Relaxed structures: P63/mmc Dy(0001) on P42/mnm MgF2(100)

5 cells of Dy(0001) on 4 of MgF2(100), with [1-100] along [001]; the film is strained by +1.4% and −3.5% in the plane and +0.9% along its normal. The learned potential PET-MAD placed the film on the substrate, for up to three pairs of terminations. DFT then relaxed up to 6 Å on each side of the interface, with the rest of the substrate held and the rest of the film rigid, and the same atoms of each slab alone.

The interface (Dy25F64Mg32), relaxed in r2SCAN+rVV10:
121
Lattice="-6.0533 0 0 -3.0267 -9.1727 0 0 0 44.8" pbc="T T F"
F -6.054 -7.535 6.634
F -3.028 -7.535 6.634
F -6.054 -2.948 6.634
F -3.028 -2.948 6.634
Mg -7.567 -6.936 7.616
Mg -4.541 -6.936 7.616
Mg -4.541 -2.35 7.616
Mg -1.514 -2.35 7.616
F -6.054 -5.865 8.463
F -3.027 -5.865 8.463
F -6.054 -1.279 8.463
F -3.027 -1.279 8.463
F -7.567 -8.22 9.076
F -4.541 -8.22 9.076
F -4.541 -3.634 9.076
F -1.514 -3.634 9.076
Mg -6.054 -9.17 9.954
Mg -3.027 -9.17 9.954
Mg -6.054 -4.583 9.954
Mg -3.027 -4.583 9.954
F -7.567 -5.513 10.842
F -4.54 -5.513 10.842
F -4.54 -0.927 10.842
F -1.514 -0.927 10.842
F -6.053 -7.798 11.363
F -3.027 -7.798 11.363
F -6.053 -3.212 11.363
F -3.027 -3.212 11.363
Mg -7.567 -6.88 12.264
Mg -4.54 -6.88 12.264
Mg -4.54 -2.293 12.264
Mg -1.513 -2.293 12.264
F -6.053 -5.975 13.168
F -3.027 -5.975 13.168
F -6.053 -1.388 13.168
F -3.027 -1.388 13.168
F -7.567 -8.268 13.652
F -4.54 -8.268 13.652
F -4.54 -3.682 13.652
F -1.513 -3.682 13.652
Mg -6.053 -4.586 14.557
Mg -3.027 -4.586 14.557
Mg -3.027 0 14.557
Mg 0 0 14.557
F -7.567 -5.491 15.461
F -4.54 -5.491 15.461
F -4.54 -0.905 15.461
F -1.513 -0.905 15.461
F -6.053 -7.784 15.945
F -3.027 -7.784 15.945
F -6.053 -3.198 15.945
F -3.027 -3.198 15.945
Mg -7.567 -6.88 16.85
Mg -4.54 -6.88 16.85
Mg -4.54 -2.293 16.85
Mg -1.513 -2.293 16.85
F -6.053 -5.975 17.755
F -3.027 -5.975 17.755
F -6.053 -1.388 17.755
F -3.027 -1.388 17.755
F -7.567 -8.268 18.238
F -4.54 -8.268 18.238
F -4.54 -3.682 18.238
F -1.513 -3.682 18.238
Mg -6.053 -4.586 19.143
Mg -3.027 -4.586 19.143
Mg -3.027 0 19.143
Mg 0 0 19.143
F -7.571 -5.518 20.036
F -4.541 -0.913 20.034
F -1.513 -0.929 20.014
F -4.536 -5.509 20.061
F -6.042 -7.806 20.559
F -3.038 -7.802 20.564
F -6.05 -3.214 20.572
F -3.033 -3.206 20.563
Mg -7.574 -6.909 21.437
Mg -1.516 -2.265 21.444
Mg -4.533 -6.885 21.485
Mg -4.541 -2.25 21.466
F -6.093 -5.949 22.293
F -6.075 -1.318 22.314
F -3.009 -1.326 22.319
F -2.984 -5.934 22.369
F -7.557 -8.245 22.919
F -4.545 -8.228 22.938
F -4.545 -3.633 22.889
F -1.518 -3.615 22.905
Mg -6.053 -4.608 23.657
Mg -9.062 -9.171 23.831
Mg -3.041 -4.565 23.807
Mg -3.041 -0.03 23.828
F -4.604 -5.663 24.448
F -4.559 -1.254 24.468
F -1.496 -0.997 24.656
F -7.469 -5.21 24.859
Dy -4.542 -6.141 26.626
Dy -4.526 -2.116 26.556
Dy -1.727 -4.14 26.939
Dy -1.519 -0.5 26.876
Dy -7.593 -7.799 27.13
Dy -5.521 -4.149 29.477
Dy -5.476 -7.799 29.704
Dy -2.557 -5.97 29.667
Dy -2.542 -2.308 29.661
Dy -5.5 -0.534 29.696
Dy -7.591 -7.845 32.436
Dy -4.564 -6.011 32.436
Dy -1.538 -4.176 32.436
Dy -4.564 -2.342 32.436
Dy -1.538 -0.507 32.436
Dy -5.516 -7.848 35.324
Dy -2.489 -6.013 35.324
Dy -5.516 -4.179 35.324
Dy -2.489 -2.344 35.324
Dy -5.516 -0.51 35.324
Dy -7.602 -7.859 38.088
Dy -4.575 -6.025 38.088
Dy -1.548 -4.19 38.088
Dy -4.575 -2.356 38.088
Dy -1.548 -0.521 38.088

The strained slab of P63/mmc Dy(0001) alone (Dy25), relaxed in r2SCAN+rVV10:
25
Lattice="-6.0533 0 0 -3.0267 -9.1727 0 0 0 25.6" pbc="T T F"
Dy -7.555 -8.021 7.229
Dy -4.527 -6.188 7.22
Dy -1.502 -4.353 7.232
Dy -4.528 -2.517 7.222
Dy -1.502 -0.684 7.227
Dy -5.451 -8.017 9.967
Dy -2.425 -6.184 9.97
Dy -5.45 -4.35 9.967
Dy -2.424 -2.514 9.97
Dy -5.45 -0.68 9.968
Dy -7.521 -8.021 12.807
Dy -4.495 -6.186 12.807
Dy -1.468 -4.351 12.807
Dy -4.494 -2.517 12.807
Dy -1.468 -0.682 12.807
Dy -5.446 -8.023 15.695
Dy -2.42 -6.189 15.695
Dy -5.446 -4.354 15.695
Dy -2.42 -2.52 15.695
Dy -5.446 -0.685 15.695
Dy -7.532 -8.035 18.459
Dy -4.505 -6.2 18.459
Dy -1.478 -4.365 18.459
Dy -4.505 -2.531 18.459
Dy -1.478 -0.696 18.459
